Relaxed structures from a DFT study of interstitial H near the interface of h-BN on monolayer MoS2

They can include metastable forms and reference structures, such as a clean host or a free molecule. Learned potentials proposed many of the starting structures, and made any amorphous part.

A periodic cell (B126Mo26N126S52), relaxed in r2SCAN+rVV10:
330
Lattice="11.4384 0 0 0 19.8119 0 0 0 16.3476" pbc="T T T"
S 9.65 0.76 1.517
S 6.569 1.523 1.518
S 3.488 2.283 1.517
S 0.409 3.043 1.517
S 8.768 3.807 1.518
S 5.688 4.568 1.518
S 2.609 5.328 1.518
S 10.966 6.091 1.518
S 7.886 6.855 1.518
S 4.809 7.616 1.518
S 1.73 8.379 1.518
S 10.086 9.143 1.518
S 7.007 9.904 1.518
S 3.931 10.666 1.518
S 0.85 11.429 1.518
S 9.207 12.188 1.518
S 6.128 12.949 1.518
S 3.049 13.713 1.518
S 11.408 14.474 1.518
S 8.328 15.234 1.518
S 5.247 15.997 1.518
S 2.167 16.761 1.518
S 10.529 17.522 1.518
S 7.449 18.285 1.518
S 4.366 19.048 1.518
S 1.288 19.81 1.517
Mo 7.89 0.252 3.073
Mo 4.808 1.014 3.073
Mo 1.728 1.774 3.073
Mo 10.088 2.537 3.073
Mo 7.008 3.299 3.073
Mo 3.928 4.059 3.073
Mo 0.848 4.821 3.073
Mo 9.207 5.585 3.074
Mo 6.128 6.346 3.074
Mo 3.049 7.107 3.074
Mo 11.407 7.871 3.074
Mo 8.326 8.634 3.074
Mo 5.249 9.395 3.074
Mo 2.17 10.158 3.074
Mo 10.527 10.92 3.074
Mo 7.447 11.68 3.074
Mo 4.369 12.443 3.074
Mo 1.289 13.205 3.074
Mo 9.648 13.965 3.074
Mo 6.567 14.727 3.074
Mo 3.487 15.491 3.074
Mo 0.409 16.253 3.074
Mo 8.768 17.014 3.074
Mo 5.687 17.777 3.073
Mo 2.607 18.54 3.073
Mo 10.968 19.301 3.073
S 9.65 0.76 4.629
S 6.569 1.523 4.629
S 3.488 2.283 4.629
S 0.409 3.043 4.629
S 8.768 3.807 4.629
S 5.688 4.568 4.629
S 2.609 5.327 4.629
S 10.966 6.091 4.629
S 7.886 6.855 4.629
S 4.81 7.616 4.629
S 1.73 8.379 4.63
S 10.086 9.142 4.63
S 7.007 9.904 4.63
S 3.931 10.666 4.63
S 0.85 11.429 4.63
S 9.207 12.189 4.63
S 6.128 12.949 4.63
S 3.049 13.713 4.63
S 11.408 14.474 4.629
S 8.328 15.234 4.63
S 5.247 15.998 4.629
S 2.167 16.761 4.629
S 10.529 17.522 4.629
S 7.449 18.285 4.629
S 4.366 19.049 4.629
S 1.288 19.81 4.629
B 2.599 0.78 7.947
B 0.147 1.253 7.928
N 1.509 1.725 7.923
N 10.495 2.197 7.934
B 1.781 3.141 7.946
B 5.866 4.555 7.947
N 7.228 5.027 7.945
B 6.683 8.8 7.945
N 5.593 9.743 7.937
B 8.318 10.687 7.948
B 5.866 11.159 7.929
N 7.228 11.631 7.924
N 4.776 12.102 7.935
B 7.5 13.047 7.947
B 0.147 14.461 7.948
N 1.509 14.933 7.946
N 0.692 17.291 7.95
B 0.964 18.706 7.945
N 11.312 19.649 7.936
B 5.049 0.308 8.007
N 8.861 0.309 7.99
N 6.41 0.78 8.012
N 3.96 1.252 7.967
B 9.133 1.724 7.959
B 6.683 2.195 7.972
B 4.232 2.668 7.954
N 8.044 2.667 7.957
N 5.594 3.139 7.953
N 3.143 3.612 7.952
B 10.769 3.612 7.955
N 0.692 4.085 7.968
B 8.318 4.083 7.952
N 9.68 4.555 7.968
B 3.414 5.028 7.976
B 0.964 5.499 8.012
N 4.776 5.499 7.96
N 2.325 5.971 8.018
B 9.953 5.97 8
B 7.501 6.442 7.958
N 11.314 6.442 8.039
B 5.048 6.914 7.967
N 8.863 6.913 7.989
B 2.597 7.386 8.029
N 6.411 7.385 7.95
N 3.959 7.857 7.997
B 9.135 8.328 7.995
N 10.496 8.8 8.034
B 4.231 9.272 7.976
N 8.046 9.271 7.956
B 1.78 9.743 8.025
N 3.141 10.215 7.991
B 10.768 10.214 8.008
N 0.691 10.686 8.014
N 9.679 11.158 7.968
B 3.414 11.63 7.96
B 0.963 12.101 7.973
N 2.325 12.573 7.958
B 9.951 12.574 7.955
N 11.313 13.045 7.953
B 5.05 13.518 7.956
N 8.862 13.518 7.953
B 2.598 13.989 7.953
N 6.411 13.99 7.969
N 3.961 14.461 7.969
B 9.134 14.934 7.976
B 6.683 15.405 8.012
N 10.495 15.405 7.96
B 4.233 15.876 8.001
N 8.045 15.877 8.018
B 1.782 16.348 7.958
N 5.594 16.348 8.039
N 3.144 16.819 7.989
B 10.768 16.82 7.967
B 8.316 17.292 8.029
B 5.866 17.763 8.05
N 9.678 17.763 7.997
B 3.416 18.234 7.995
N 4.777 18.706 8.034
N 2.327 19.177 7.955
B 9.95 19.178 7.975
B 7.499 19.649 8.024
B 0.147 7.857 8.05
N 1.508 8.329 8.057
N 7.228 18.235 8.057
N 5.049 0.309 11.247
B 8.862 0.309 11.247
N 2.598 0.781 11.247
B 6.411 0.781 11.247
N 0.147 1.253 11.247
B 3.96 1.253 11.247
B 1.509 1.724 11.247
N 9.134 1.725 11.247
N 6.683 2.196 11.247
B 10.496 2.196 11.247
N 4.232 2.668 11.247
B 8.045 2.668 11.247
N 1.781 3.139 11.247
B 5.594 3.14 11.247
B 3.143 3.611 11.247
N 10.768 3.611 11.247
B 0.692 4.083 11.247
N 8.317 4.083 11.247
N 5.866 4.555 11.247
B 9.679 4.555 11.247
N 3.415 5.026 11.247
B 7.228 5.026 11.247
N 0.964 5.498 11.247
B 4.777 5.498 11.247
B 2.326 5.97 11.247
N 9.951 5.97 11.247
N 7.5 6.441 11.247
B 11.313 6.442 11.247
N 5.049 6.913 11.248
B 8.862 6.913 11.247
N 2.598 7.385 11.248
B 6.411 7.385 11.248
N 0.147 7.857 11.248
B 3.96 7.857 11.248
B 1.509 8.328 11.248
N 9.134 8.328 11.248
N 6.683 8.8 11.248
B 10.496 8.8 11.248
N 4.232 9.272 11.248
B 8.045 9.272 11.248
N 1.781 9.744 11.248
B 5.594 9.743 11.248
B 3.143 10.215 11.248
N 10.768 10.215 11.248
B 0.692 10.687 11.248
N 8.317 10.687 11.248
N 5.866 11.159 11.248
B 9.679 11.159 11.248
N 3.415 11.631 11.248
B 7.228 11.63 11.248
N 0.964 12.102 11.248
B 4.777 12.102 11.248
B 2.326 12.574 11.248
N 9.952 12.574 11.248
N 7.5 13.045 11.248
B 11.313 13.046 11.248
N 5.049 13.517 11.248
B 8.862 13.517 11.248
N 2.598 13.989 11.248
B 6.411 13.989 11.248
N 0.147 14.461 11.248
B 3.96 14.461 11.248
B 1.509 14.932 11.248
N 9.135 14.932 11.248
N 6.683 15.404 11.248
B 10.496 15.404 11.248
N 4.232 15.876 11.248
B 8.045 15.876 11.248
N 1.781 16.347 11.248
B 5.594 16.347 11.248
B 3.143 16.819 11.248
N 10.769 16.819 11.248
B 0.692 17.291 11.247
N 8.318 17.291 11.247
N 5.866 17.763 11.247
B 9.679 17.762 11.247
N 3.415 18.234 11.247
B 7.228 18.234 11.247
N 0.964 18.706 11.247
B 4.777 18.706 11.247
B 2.326 19.178 11.247
N 9.952 19.178 11.247
N 7.5 19.65 11.247
B 11.313 19.649 11.247
B 0.147 7.857 14.445
N 1.508 8.329 14.438
B 5.866 17.762 14.445
N 7.227 18.234 14.438
B 5.049 0.308 14.487
N 8.86 0.309 14.504
B 2.598 0.78 14.547
N 6.41 0.78 14.482
N 3.96 1.252 14.527
B 9.133 1.724 14.535
B 6.682 2.195 14.522
B 4.231 2.667 14.54
N 8.044 2.667 14.537
B 1.781 3.14 14.548
N 5.593 3.139 14.541
N 3.142 3.612 14.542
B 10.768 3.612 14.539
N 0.692 4.084 14.526
B 8.317 4.083 14.542
B 5.865 4.555 14.547
N 9.679 4.555 14.526
B 3.414 5.027 14.518
N 7.228 5.026 14.549
B 0.964 5.499 14.482
N 4.776 5.499 14.534
N 2.325 5.971 14.477
B 9.952 5.97 14.494
B 7.501 6.442 14.537
N 11.313 6.442 14.456
B 5.048 6.914 14.528
N 8.863 6.913 14.506
B 2.597 7.386 14.466
N 6.41 7.385 14.545
N 3.958 7.857 14.498
B 9.135 8.328 14.5
N 10.496 8.799 14.461
B 4.23 9.272 14.52
N 8.045 9.271 14.54
B 1.78 9.743 14.471
N 3.141 10.215 14.505
B 10.768 10.214 14.488
N 0.691 10.686 14.482
B 8.317 10.686 14.549
N 9.679 11.158 14.528
B 3.414 11.63 14.536
B 0.963 12.101 14.523
N 2.325 12.573 14.538
B 9.951 12.573 14.541
B 7.5 13.046 14.55
N 11.312 13.045 14.543
B 5.049 13.518 14.54
N 8.862 13.518 14.543
B 2.598 13.989 14.543
N 6.411 13.99 14.527
B 0.146 14.461 14.548
N 3.96 14.461 14.527
B 9.133 14.934 14.519
B 6.683 15.405 14.483
N 10.495 15.405 14.535
B 4.233 15.876 14.495
N 8.044 15.877 14.477
B 1.781 16.348 14.537
N 5.594 16.348 14.456
N 3.143 16.819 14.506
B 10.767 16.82 14.528
N 0.691 17.291 14.545
B 8.316 17.292 14.466
N 9.677 17.763 14.498
B 3.416 18.234 14.5
B 0.964 18.706 14.55
N 4.777 18.705 14.461
N 2.326 19.177 14.539
B 9.95 19.178 14.519
B 7.499 19.649 14.47
B 0.146 1.253 14.566
N 1.508 1.724 14.571
N 10.495 2.196 14.559
B 6.683 8.8 14.55
N 5.592 9.743 14.559
B 5.865 11.159 14.567
N 7.228 11.63 14.573
N 4.776 12.102 14.561
N 1.508 14.932 14.55
N 11.312 19.649 14.558

A periodic cell (B252HMo52N252S104, charge +1), relaxed in HSE06+D3(BJ):
661
Lattice="11.4385 19.8119 0 -11.4384 19.8119 0 0 0 16.3476" pbc="T T T"
S 0.947 3.723 1.546
S -2.134 4.488 1.546
S 3.147 6.011 1.543
S 0.069 6.775 1.545
S -3.012 7.538 1.545
S 2.268 9.059 1.545
S -0.811 9.822 1.546
S -3.89 10.583 1.546
S 4.467 11.342 1.545
S 1.386 12.106 1.547
S -1.691 12.868 1.547
S -4.769 13.631 1.547
S 6.669 13.629 1.546
S -7.853 14.395 1.547
S 3.587 14.392 1.547
S 0.507 15.153 1.546
S -2.57 15.917 1.546
S 8.869 15.917 1.546
S -5.651 16.68 1.546
S 5.791 16.679 1.546
S -8.734 17.442 1.547
S 2.71 17.439 1.545
S -0.37 18.196 1.541
S -3.456 18.961 1.541
S 7.988 18.964 1.546
S -6.535 19.726 1.545
S 4.911 19.725 1.544
S -9.613 20.485 1.546
S 1.835 20.483 1.538
S -1.253 21.246 1.539
S 10.185 21.247 1.546
S -4.342 22.012 1.538
S 7.105 22.012 1.544
S -7.416 22.773 1.544
S 4.031 22.775 1.541
S 0.956 23.541 1.533
S -2.137 24.307 1.533
S -5.218 25.064 1.54
S 6.226 25.064 1.543
S 3.152 25.829 1.54
S 0.072 26.593 1.539
S -3.013 27.353 1.54
S -6.093 28.109 1.542
S 5.348 28.111 1.544
S 2.27 28.876 1.543
S -0.811 29.638 1.543
S -3.891 30.395 1.544
S 4.468 31.157 1.546
S 1.386 31.921 1.545
S -1.692 32.682 1.545
S 0.505 34.969 1.546
S -0.373 38.013 1.546
Mo 0.066 0.166 3.08
Mo -0.814 3.215 3.079
Mo 1.388 5.503 3.078
Mo -1.693 6.266 3.078
Mo 3.588 7.788 3.077
Mo 0.509 8.551 3.079
Mo -2.571 9.314 3.079
Mo -5.651 10.075 3.079
Mo 5.788 10.072 3.077
Mo 2.708 10.835 3.079
Mo -0.372 11.599 3.08
Mo -3.45 12.361 3.08
Mo -6.531 13.124 3.08
Mo 4.908 13.12 3.079
Mo 1.827 13.884 3.08
Mo -1.251 14.648 3.08
Mo -4.33 15.41 3.08
Mo 7.11 15.408 3.079
Mo -7.412 16.173 3.08
Mo 4.029 16.17 3.079
Mo 0.949 16.931 3.078
Mo -2.131 17.696 3.076
Mo 9.307 17.694 3.08
Mo -5.213 18.457 3.078
Mo 6.229 18.456 3.079
Mo -8.293 19.218 3.08
Mo 3.151 19.217 3.076
Mo 0.076 19.973 3.069
Mo -3.023 20.741 3.069
Mo 8.425 20.741 3.079
Mo -6.096 21.505 3.076
Mo 5.347 21.504 3.076
Mo -9.173 22.265 3.079
Mo 2.269 22.266 3.07
Mo -0.81 23.039 3.059
Mo -3.895 23.792 3.069
Mo 7.544 23.792 3.077
Mo -6.973 24.553 3.076
Mo 4.467 24.555 3.075
Mo 1.391 25.32 3.071
Mo -1.691 26.083 3.071
Mo -4.772 26.84 3.074
Mo 6.666 26.841 3.077
Mo 3.589 27.604 3.076
Mo 0.51 28.367 3.075
Mo -2.571 29.127 3.075
Mo 2.708 30.651 3.078
Mo -0.372 31.413 3.078
Mo -3.45 32.172 3.078
Mo 1.825 33.699 3.08
Mo -1.252 34.46 3.079
Mo 0.945 36.745 3.08
S 0.947 3.724 4.611
S -2.135 4.488 4.611
S 3.149 6.011 4.61
S 0.069 6.775 4.611
S -3.013 7.537 4.611
S 2.269 9.057 4.612
S -0.811 9.821 4.612
S -3.89 10.581 4.612
S 4.468 11.34 4.612
S 1.387 12.105 4.612
S -1.691 12.868 4.613
S -4.769 13.631 4.613
S 6.67 13.628 4.612
S -7.853 14.394 4.613
S 3.588 14.392 4.612
S 0.507 15.155 4.613
S -2.569 15.92 4.612
S 8.868 15.917 4.613
S -5.651 16.681 4.612
S 5.791 16.68 4.612
S -8.733 17.442 4.613
S 2.71 17.441 4.611
S -0.37 18.202 4.608
S -3.453 18.966 4.608
S 7.987 18.964 4.613
S -6.533 19.728 4.611
S 4.909 19.727 4.61
S -9.613 20.486 4.613
S 1.832 20.487 4.605
S 10.184 21.248 4.612
S -1.251 21.255 4.575
S -4.337 22.015 4.604
S 7.103 22.013 4.61
S -7.414 22.775 4.61
S 4.026 22.775 4.606
S 0.95 23.539 4.598
S -2.133 24.303 4.598
S -5.213 25.062 4.606
S 6.223 25.063 4.61
S 3.149 25.826 4.607
S 0.07 26.59 4.604
S -3.011 27.35 4.606
S -6.091 28.107 4.61
S 5.347 28.11 4.611
S 2.269 28.873 4.61
S -0.811 29.635 4.609
S -3.89 30.392 4.61
S 4.467 31.155 4.612
S 1.385 31.92 4.612
S -1.692 32.68 4.612
S 0.505 34.968 4.613
S -0.374 38.014 4.614
H -1.111 21.815 6.634
N -1.099 21.844 7.688
B -0.013 1.084 7.936
B 1.619 2.971 7.948
N 2.167 5.8 7.927
N -2.734 6.743 7.946
B 2.44 7.215 7.902
B -0.011 7.686 7.928
N 3.804 7.686 7.877
B -2.461 8.159 7.915
N 1.352 8.158 7.904
B -4.911 8.633 7.892
N -1.1 8.63 7.908
N -3.55 9.104 7.895
B 4.076 9.103 7.893
B 1.625 9.573 7.898
N 5.439 9.574 7.898
B -0.826 10.046 7.889
N 2.988 10.045 7.907
B -3.278 10.52 7.9
N 0.536 10.517 7.892
B -5.728 10.993 7.935
N -1.916 10.991 7.887
B 5.711 10.99 7.934
N -4.367 11.464 7.931
B 3.261 11.46 7.945
B 0.81 11.932 7.911
B -1.643 12.405 7.898
B -4.095 12.879 7.948
N -0.28 12.877 7.902
B 7.344 12.877 7.945
N -2.733 13.351 7.921
B -0.007 14.289 7.915
B -2.461 14.763 7.919
N 1.355 14.76 7.945
N -1.098 15.236 7.901
N -3.551 15.709 7.938
N 7.888 15.706 7.926
B 1.631 16.171 7.941
B -0.824 16.645 7.903
B -3.282 17.119 7.921
N 0.539 17.118 7.914
B 8.161 17.12 7.902
B -5.737 17.589 7.944
N -1.916 17.596 7.898
B 5.713 17.588 7.933
N 9.522 17.593 7.877
B -8.186 18.062 7.922
N -4.372 18.063 7.929
B 3.266 18.056 7.933
N 7.071 18.064 7.907
B -10.634 18.536 7.894
N -6.822 18.535 7.922
B 0.821 18.521 7.923
N 4.622 18.534 7.92
N -9.272 19.008 7.9
B -1.646 18.999 7.911
N 2.173 19.005 7.923
B 9.794 19.008 7.893
B -4.113 19.471 7.928
N -0.277 19.477 7.921
B 7.346 19.478 7.901
N 11.155 19.481 7.9
B -6.557 19.948 7.906
B 4.899 19.947 7.9
N -2.738 19.951 7.929
N 8.705 19.953 7.908
B -9.004 20.423 7.906
N -5.189 20.422 7.919
B 2.457 20.413 7.927
N 6.256 20.423 7.897
N -7.64 20.895 7.898
B 0.04 20.854 7.91
N 3.806 20.894 7.905
B -2.522 21.347 7.921
N -10.09 21.368 7.933
N 1.356 21.365 7.947
B 8.977 21.367 7.945
B -4.931 21.835 7.935
B 6.529 21.838 7.912
B -7.372 22.31 7.906
B 4.079 22.31 7.904
N 7.888 22.311 7.949
N -6.005 22.781 7.916
B 1.633 22.787 7.95
N 5.436 22.782 7.902
N -8.456 23.254 7.921
B -0.815 23.318 7.946
N 2.982 23.254 7.923
B -5.733 24.197 7.915
B 5.711 24.198 7.907
B -8.184 24.669 7.913
N -4.364 24.666 7.941
B 3.26 24.674 7.916
N 7.07 24.669 7.936
N -6.818 25.139 7.893
N 4.618 25.141 7.891
N 2.169 25.617 7.937
B -4.095 26.088 7.93
B 7.344 26.084 7.924
B -6.547 26.556 7.884
B 4.893 26.559 7.884
N -5.182 27.026 7.89
B 2.444 27.036 7.907
N 6.254 27.028 7.889
B -0.008 27.509 7.934
N 3.804 27.502 7.879
B -2.46 27.978 7.92
N 1.352 27.975 7.908
B -4.911 28.445 7.893
N -1.099 28.445 7.912
N -3.549 28.916 7.896
B 4.077 28.92 7.893
B 1.627 29.392 7.898
N 5.438 29.39 7.899
B -0.826 29.863 7.889
N 2.988 29.862 7.907
B -3.278 30.333 7.899
N 0.536 30.332 7.891
N -1.916 30.803 7.885
N -4.367 31.274 7.929
B 3.26 31.277 7.944
B 0.809 31.748 7.908
B -1.643 32.219 7.893
N 2.171 32.218 7.947
N -0.281 32.69 7.896
N -2.733 33.161 7.915
B -0.009 34.104 7.905
B -2.461 34.575 7.909
N 1.353 34.575 7.936
N -1.099 35.047 7.888
B 1.623 35.989 7.926
B -0.827 36.461 7.882
N 0.534 36.933 7.889
N -1.101 2.028 7.971
B -0.829 3.443 7.992
N 0.532 3.914 7.986
N -1.918 4.385 7.999
B 0.804 5.329 7.966
B -1.645 5.8 7.977
N -0.284 6.272 7.971
N -6.817 11.936 7.971
N 4.622 11.932 7.971
N 2.172 12.403 7.95
B -6.546 13.35 7.994
B 4.895 13.346 7.993
N -5.184 13.822 7.989
B 2.445 13.816 7.97
N 6.255 13.819 7.986
N -7.635 14.292 8.002
N 3.805 14.289 8.003
B -4.915 15.235 7.974
B 6.528 15.233 7.967
B -7.366 15.705 7.983
B 4.08 15.701 7.984
N -6.004 16.178 7.98
N 5.438 16.176 7.975
N -8.454 16.649 7.951
N 2.989 16.646 7.96
N -3.555 22.309 7.964
B -3.285 23.732 7.969
N 0.535 23.732 7.986
B 8.161 23.726 7.965
N -1.915 24.202 8
B 0.813 25.16 7.979
B -1.643 25.631 7.991
N -0.282 26.089 7.983
N -2.733 26.559 7.956
B 2.442 33.633 7.966
N -1.642 19.016 11.246
B -0.28 19.485 11.247
B -2.732 19.957 11.247
N 2.443 20.432 11.248
N -0.008 20.903 11.227
N -2.459 21.375 11.227
B 1.357 21.375 11.244
N -4.91 21.847 11.249
B -1.097 21.847 11.242
B -3.551 22.319 11.245
N 1.627 22.79 11.24
N -0.825 23.261 11.226
N -3.276 23.733 11.24
B 0.539 23.735 11.242
B -1.916 24.207 11.243
N 0.809 25.148 11.244
N -1.642 25.62 11.244
N -4.093 26.092 11.25
B -0.28 26.094 11.249
N -0.007 1.091 11.257
B -1.097 2.035 11.257
N 1.627 2.978 11.256
N -0.824 3.45 11.255
B 0.537 3.922 11.256
B -1.914 4.394 11.255
N 0.809 5.337 11.254
N -1.642 5.809 11.253
B 2.17 5.809 11.255
B -0.28 6.281 11.254
B -2.731 6.752 11.254
N 2.443 7.224 11.254
N -0.008 7.695 11.253
B 3.804 7.696 11.255
N -2.459 8.167 11.254
B 1.353 8.167 11.255
N -4.91 8.638 11.254
B -1.097 8.639 11.255
B -3.548 9.11 11.255
N 4.077 9.111 11.254
N 1.626 9.582 11.255
B 5.438 9.583 11.255
N -0.825 10.054 11.255
B 2.987 10.054 11.256
N -3.276 10.525 11.256
B 0.536 10.525 11.256
N -5.727 10.996 11.256
B -1.914 10.996 11.257
N 5.711 10.997 11.255
B -4.365 11.468 11.257
N 3.26 11.469 11.256
B -6.816 11.94 11.257
N 0.809 11.94 11.258
B 4.622 11.941 11.257
N -1.642 12.412 11.258
B 2.17 12.412 11.258
N -4.093 12.883 11.258
B -0.281 12.883 11.26
N 7.345 12.884 11.254
N -6.544 13.355 11.257
B -2.732 13.354 11.26
N 4.894 13.356 11.257
B -5.183 13.826 11.259
N 2.443 13.828 11.259
B 6.256 13.828 11.256
B -7.634 14.298 11.258
N -0.008 14.299 11.26
B 3.805 14.299 11.259
N -2.459 14.77 11.26
B 1.354 14.77 11.261
N -4.91 15.242 11.26
B -1.098 15.241 11.262
N 6.528 15.243 11.256
N -7.361 15.714 11.258
B -3.549 15.712 11.261
N 4.077 15.715 11.258
B 7.89 15.714 11.256
B -6 16.185 11.261
N 1.626 16.186 11.26
B 5.439 16.186 11.258
B -8.451 16.657 11.259
N -0.825 16.657 11.259
B 2.988 16.657 11.26
N -3.276 17.129 11.259
B 0.537 17.127 11.259
N 8.163 17.13 11.256
N -5.727 17.601 11.26
B -1.915 17.598 11.258
N 5.711 17.602 11.257
B 9.524 17.601 11.256
N -8.178 18.073 11.259
B -4.366 18.071 11.259
N 3.26 18.073 11.257
B 7.074 18.073 11.257
N -10.629 18.544 11.257
B -6.817 18.544 11.26
N 0.809 18.545 11.251
B 4.623 18.544 11.259
B -9.268 19.016 11.259
B 2.172 19.015 11.255
N 9.797 19.016 11.256
N -4.093 19.488 11.251
N 7.346 19.488 11.257
B 11.159 19.488 11.257
N -6.544 19.96 11.258
N 4.895 19.96 11.256
B 8.708 19.96 11.257
N -8.994 20.431 11.258
B -5.184 20.431 11.256
B 6.257 20.432 11.257
B -7.634 20.903 11.259
B 3.807 20.903 11.255
B -10.085 21.375 11.258
N 8.98 21.375 11.256
N 6.529 21.847 11.255
N -7.361 22.318 11.257
N 4.078 22.318 11.252
B 7.891 22.319 11.256
B -6.001 22.791 11.255
B 5.441 22.79 11.255
B -8.451 23.262 11.257
B 2.991 23.262 11.251
N 8.163 23.733 11.254
N -5.727 24.205 11.252
N 5.712 24.205 11.254
N -8.178 24.677 11.255
B -4.367 24.679 11.251
N 3.261 24.677 11.25
B 7.074 24.677 11.255
B -6.818 25.15 11.255
B 4.624 25.149 11.254
B 2.173 25.621 11.251
N 7.346 26.092 11.254
N -6.544 26.564 11.254
B -2.732 26.565 11.251
N 4.895 26.563 11.253
B -5.184 27.037 11.254
N 2.444 27.035 11.252
B 6.257 27.035 11.255
N -0.008 27.507 11.25
B 3.806 27.507 11.254
N -2.459 27.979 11.251
B 1.354 27.98 11.253
N -4.91 28.451 11.253
B -1.097 28.452 11.253
B -3.549 28.923 11.254
N 4.077 28.922 11.254
N 1.626 29.393 11.253
B 5.44 29.394 11.255
N -0.825 29.865 11.252
B 2.988 29.866 11.255
N -3.276 30.337 11.253
B 0.537 30.338 11.254
B -1.915 30.81 11.254
B -4.366 31.281 11.255
N 3.26 31.28 11.255
N 0.809 31.752 11.254
N -1.642 32.224 11.253
B 2.171 32.224 11.255
B -0.28 32.696 11.254
B -2.731 33.168 11.255
N 2.443 33.639 11.256
N -0.008 34.111 11.255
N -2.459 34.583 11.254
B 1.354 34.582 11.256
B -1.097 35.054 11.255
N 1.626 35.998 11.257
N -0.825 36.47 11.255
B 0.537 36.941 11.257
N -1.096 2.039 14.539
B -0.824 3.454 14.516
N 0.537 3.926 14.523
N -1.913 4.397 14.508
B 0.809 5.34 14.541
B -1.641 5.811 14.528
N -0.28 6.283 14.535
N -6.815 11.946 14.539
N 4.624 11.945 14.539
B -6.543 13.36 14.518
B 4.896 13.36 14.517
N -5.182 13.832 14.525
B 2.446 13.831 14.545
N 6.257 13.832 14.523
N -7.632 14.303 14.51
N 3.806 14.302 14.51
B -4.91 15.246 14.544
B 6.529 15.246 14.543
B -7.361 15.717 14.532
B 4.079 15.717 14.53
N -5.999 16.189 14.538
N 5.439 16.189 14.536
N -1.096 21.851 14.527
B -0.824 23.266 14.506
B -3.274 23.737 14.535
N 0.537 23.738 14.512
B 8.165 23.737 14.542
N -1.913 24.209 14.497
B 0.81 25.153 14.534
B -1.641 25.624 14.521
N -0.28 26.095 14.527
B 2.445 33.643 14.544
B -0.007 1.096 14.576
B 1.626 2.983 14.563
N 2.171 5.812 14.58
N -2.73 6.754 14.559
B 2.443 7.227 14.605
B -0.008 7.698 14.578
N 3.806 7.699 14.629
B -2.458 8.17 14.591
N 1.354 8.17 14.602
B -4.909 8.643 14.615
N -1.097 8.641 14.598
N -3.547 9.114 14.612
B 4.079 9.115 14.615
B 1.628 9.586 14.61
N 5.441 9.587 14.609
B -0.824 10.057 14.619
N 2.99 10.058 14.601
B -3.276 10.53 14.609
N 0.539 10.529 14.617
B -5.726 11.002 14.575
N -1.913 11.001 14.623
B 5.713 11.002 14.574
N -4.365 11.474 14.58
B 3.263 11.473 14.566
B 0.812 11.944 14.601
B -1.641 12.417 14.616
N 2.173 12.416 14.563
B -4.093 12.889 14.565
N -0.278 12.888 14.613
B 7.346 12.889 14.562
N -2.731 13.36 14.595
B -0.006 14.302 14.605
B -2.459 14.775 14.601
N 1.356 14.774 14.574
N -1.096 15.246 14.622
N -3.549 15.718 14.583
N 7.89 15.718 14.582
B 1.628 16.188 14.584
N -8.449 16.66 14.562
B -0.824 16.661 14.626
N 2.989 16.66 14.561
B -3.276 17.133 14.607
N 0.539 17.133 14.619
B 8.163 17.133 14.607
B -5.727 17.604 14.58
N -1.914 17.605 14.63
B 5.712 17.603 14.579
N 9.525 17.605 14.632
B -8.178 18.075 14.594
N -4.365 18.076 14.602
B 3.262 18.075 14.591
N 7.073 18.076 14.603
B -10.628 18.548 14.618
N -6.816 18.547 14.599
B 0.811 18.548 14.613
N 4.623 18.547 14.597
N -9.267 19.02 14.614
B -1.641 19.02 14.613
N 2.172 19.02 14.608
B 9.798 19.021 14.617
B -4.092 19.491 14.608
N -0.279 19.493 14.604
B 7.347 19.491 14.61
N 11.159 19.493 14.612
B -6.544 19.963 14.618
N -2.73 19.964 14.596
B 4.896 19.963 14.617
N 8.709 19.964 14.602
B -8.995 20.436 14.61
N -5.181 20.435 14.613
B 2.444 20.436 14.603
N 6.258 20.435 14.615
N -7.633 20.907 14.622
B -0.007 20.908 14.567
N 3.806 20.907 14.617
N -10.084 21.38 14.58
B -2.457 21.379 14.558
N 1.355 21.38 14.57
B 8.982 21.379 14.565
B -4.908 21.851 14.595
B 6.531 21.85 14.598
B -7.361 22.323 14.612
N -3.546 22.322 14.553
B 4.079 22.323 14.609
N 7.892 22.322 14.56
N -5.998 22.794 14.607
B 1.627 22.795 14.555
N 5.441 22.794 14.607
N -8.45 23.266 14.591
N 2.988 23.266 14.585
B -5.725 24.209 14.598
B 5.714 24.209 14.6
B -8.178 24.681 14.597
N -4.363 24.68 14.566
B 3.261 24.681 14.593
N 7.075 24.68 14.57
N -6.815 25.152 14.616
N 4.623 25.152 14.615
N 2.171 25.624 14.575
B -4.091 26.095 14.578
B 7.347 26.095 14.582
B -6.543 26.567 14.623
N -2.73 26.566 14.553
B 4.896 26.568 14.623
N -5.18 27.038 14.616
B 2.444 27.039 14.602
N 6.258 27.039 14.618
B -0.007 27.51 14.573
N 3.806 27.511 14.628
B -2.458 27.982 14.587
N 1.354 27.982 14.598
B -4.909 28.455 14.613
N -1.096 28.453 14.593
N -3.547 28.926 14.608
B 4.079 28.927 14.614
B 1.628 29.398 14.607
N 5.44 29.399 14.61
B -0.824 29.869 14.615
N 2.99 29.87 14.6
B -3.275 30.342 14.606
N 0.539 30.341 14.613
N -1.913 30.813 14.619
N -4.364 31.286 14.577
B 3.262 31.286 14.565
B 0.812 31.757 14.598
B -1.641 32.229 14.612
N 2.173 32.228 14.56
N -0.278 32.7 14.61
N -2.731 33.172 14.591
B -0.006 34.115 14.603
B -2.459 34.587 14.599
N 1.356 34.586 14.573
N -1.096 35.058 14.62
B 1.628 36.001 14.585
B -0.824 36.473 14.627
N 0.539 36.944 14.621
